Relaxed surfaces of CoGa (Pm-3m)

Miller indices refer to the conventional cell with roughly a = 2.8 Å. A slab's termination, or an adsorbate's site, needn't be the most stable one. Unless it was free, the lattice is the bulk crystal's, which may come from another functional.

A (110) slab (8 Co and 8 Ga atoms), relaxed in PBEsol:
16
Lattice="2.8398 0 0 0 4.0161 0 0 0 28.0762" pbc="T T F"
Ga 1.42 2.008 6.822
Co 0 0 7.119
Ga 1.42 0 9.015
Co 0 2.008 9.047
Co 0 0 11.043
Ga 1.42 2.008 11.013
Ga 1.42 0 13.032
Co 0 2.008 13.039
Co 0 0 15.038
Ga 1.42 2.008 15.044
Co 0 2.008 17.033
Ga 1.42 0 17.063
Co 0 0 19.029
Ga 1.42 2.008 19.061
Co 0 2.008 20.957
Ga 1.42 0 21.254

A (320) slab (30 Co and 30 Ga atoms), relaxed in PBEsol:
60
Lattice="5.6796 0 0 0 10.239 0 0 0 25.8342" pbc="T T F"
Ga 1.42 10.11 7.13
Co 2.859 1.704 7.618
Co 5.661 1.704 7.618
Ga 1.42 3.628 7.62
Ga 4.26 3.673 7.634
Co 0.013 5.498 8.311
Co 2.827 5.498 8.311
Ga 1.42 7.456 8.366
Ga 4.26 7.467 8.358
Co 2.843 9.375 8.956
Co 5.677 9.375 8.956
Ga 4.26 1.087 9.372
Ga 1.42 1.178 9.449
Co 2.852 3.133 9.81
Co 5.667 3.133 9.81
Ga 1.42 5.094 10.172
Ga 4.26 5.115 10.167
Co 0.003 7.094 10.546
Co 2.836 7.094 10.546
Ga 1.42 9.043 10.903
Ga 4.26 9.032 10.919
Co 2.847 0.765 11.389
Co 5.672 0.765 11.389
Ga 4.26 2.744 11.731
Ga 1.42 2.752 11.737
Co 2.842 4.724 12.134
Co 5.678 4.724 12.134
Ga 1.42 6.706 12.489
Ga 4.26 6.705 12.495
Co 0 8.664 12.917
Co 2.84 8.664 12.917
Ga 1.42 0.384 13.339
Ga 4.26 0.383 13.346
Co 0.002 2.364 13.7
Co 2.838 2.364 13.7
Ga 1.42 4.345 14.104
Ga 4.26 4.337 14.097
Co 0.008 6.324 14.445
Co 2.832 6.324 14.445
Ga 1.42 8.296 14.915
Ga 4.26 8.284 14.931
Co 2.843 10.233 15.288
Co 5.676 10.233 15.288
Ga 1.42 1.974 15.667
Ga 4.26 1.994 15.662
Co 0.013 3.956 16.024
Co 2.827 3.956 16.024
Ga 4.26 5.91 16.385
Ga 1.42 6.002 16.462
Co 0.003 7.953 16.878
Co 2.837 7.953 16.878
Co 2.852 1.59 17.523
Co 5.667 1.59 17.523
Ga 1.42 9.86 17.476
Ga 4.26 9.872 17.469
Ga 1.42 3.416 18.2
Ga 4.26 3.461 18.214
Co 0.019 5.384 18.217
Co 2.821 5.384 18.217
Ga 4.26 7.218 18.705

A (211) slab (28 Co and 28 Ga atoms), relaxed in PBEsol:
56
Lattice="4.9186 0 0 0 8.0321 0 0 0 30.2507" pbc="T T F"
Ga 2.443 0 7.04
Co 4.895 0 7.316
Ga 0.824 2.107 8.008
Ga 0.824 5.925 8.008
Co 3.262 1.928 8.277
Co 3.262 6.104 8.277
Ga 4.097 4.016 9.074
Co 1.661 4.016 9.286
Co 1.591 0 9.419
Ga 4.062 0 9.446
Ga 2.438 2.022 10.484
Co 4.911 2.048 10.494
Ga 2.438 6.01 10.484
Co 4.911 5.985 10.494
Ga 0.832 4.016 11.597
Ga 0.794 0 11.659
Co 3.253 0 11.706
Co 3.299 4.016 11.654
Co 1.638 2.015 12.818
Ga 4.1 2.017 12.796
Co 1.638 6.017 12.818
Ga 4.1 6.015 12.796
Ga 2.452 0 13.977
Co 4.915 0 13.973
Co 0.01 4.016 13.964
Ga 2.465 4.016 13.957
Ga 0.82 2.013 15.125
Co 3.279 2.012 15.125
Ga 0.82 6.02 15.125
Co 3.279 6.021 15.125
Co 1.643 0 16.278
Ga 4.107 0 16.274
Co 1.63 4.016 16.287
Ga 4.093 4.016 16.293
Co 0.001 2.015 17.433
Co 0.001 6.017 17.433
Ga 2.458 2.017 17.455
Ga 2.458 6.015 17.455
Co 3.306 0 18.544
Ga 0.846 0 18.592
Co 3.259 4.016 18.597
Ga 0.808 4.016 18.653
Co 1.647 2.048 19.757
Ga 4.12 2.022 19.767
Co 1.647 5.985 19.757
Ga 4.12 6.01 19.767
Co 0.049 0 20.831
Ga 2.496 0 20.805
Co 4.897 4.016 20.965
Ga 2.461 4.016 21.177
Co 3.296 1.928 21.974
Co 3.296 6.104 21.974
Ga 0.816 2.107 22.242
Ga 0.816 5.925 22.242
Co 1.663 0 22.934
Ga 4.115 0 23.211

A (320) slab (30 Co and 30 Ga atoms), relaxed in PBEsol:
60
Lattice="2.8398 0 0 0 20.4779 0 0 0 25.8342" pbc="T T F"
Ga 1.42 2.189 7.246
Co 0 0.279 7.267
Ga 1.42 12.487 7.436
Co 0 4.005 7.949
Ga 1.42 5.967 7.984
Co 0 14.298 7.957
Ga 1.42 16.257 7.987
Co 0 7.81 8.675
Ga 1.42 9.753 8.725
Co 0 18.071 8.693
Ga 1.42 20.009 8.975
Co 0 11.713 9.279
Co 0 1.563 9.413
Ga 1.42 3.534 9.794
Ga 1.42 13.779 9.809
Co 0 5.503 10.192
Co 0 15.748 10.191
Ga 1.42 7.467 10.546
Ga 1.42 17.705 10.584
Co 0 9.463 10.903
Co 0 19.682 11.014
Ga 1.42 1.167 11.339
Ga 1.42 11.4 11.268
Co 0 13.369 11.743
Co 0 3.136 11.761
Ga 1.42 5.122 12.117
Ga 1.42 15.362 12.131
Co 0 7.097 12.515
Co 0 17.316 12.57
Ga 1.42 9.07 12.866
Ga 1.42 19.284 12.968
Co 0 0.779 13.32
Co 0 11.038 13.264
Ga 1.42 2.754 13.718
Ga 1.42 12.992 13.703
Co 0 4.74 14.073
Co 0 14.985 14.092
Ga 1.42 6.71 14.495
Ga 1.42 16.954 14.566
Co 0 8.672 14.821
Co 0 18.891 14.932
Ga 1.42 0.409 15.288
Ga 1.42 10.649 15.25
Co 0 2.373 15.642
Co 0 12.606 15.643
Ga 1.42 4.342 16.04
Ga 1.42 14.575 16.025
Co 0 6.313 16.422
Co 0 16.641 16.556
Ga 1.42 8.345 16.859
Co 0 10.283 17.141
Ga 1.42 18.601 17.109
Co 0 0.066 17.159
Ga 1.42 12.097 17.847
Ga 1.42 1.909 17.85
Co 0 3.871 17.886
Co 0 14.056 17.877
Ga 1.42 15.867 18.398
Ga 1.42 5.688 18.589
Co 0 7.597 18.567

A (320) slab (15 Co and 15 Ga atoms), relaxed in PBEsol with the first 12 atoms held:
30
Lattice="2.8398 0 0 0 10.239 0 0 0 25.4404" pbc="T T F"
Ga 1.42 7.482 10.554
Co 0 9.451 10.948
Ga 1.42 1.181 11.342
Co 0 3.15 11.736
Ga 1.42 5.119 12.129
Co 0 7.089 12.523
Ga 1.42 9.058 12.917
Co 0 0.788 13.311
Ga 1.42 2.757 13.705
Co 0 4.726 14.099
Ga 1.42 6.695 14.492
Co 0 8.664 14.886
Co 0 0.316 7.234
Ga 1.42 2.219 7.231
Co 0 4.026 7.942
Ga 1.42 5.981 7.985
Co 0 7.818 8.658
Ga 1.42 9.769 8.921
Co 0 1.567 9.4
Ga 1.42 3.547 9.78
Co 0 5.524 10.194
Ga 1.42 0.405 15.269
Co 0 2.371 15.643
Ga 1.42 4.328 16.026
Co 0 6.392 16.493
Co 0 0.037 17.132
Ga 1.42 8.339 17.057
Ga 1.42 1.854 17.852
Co 0 3.818 17.88
Ga 1.42 5.644 18.361
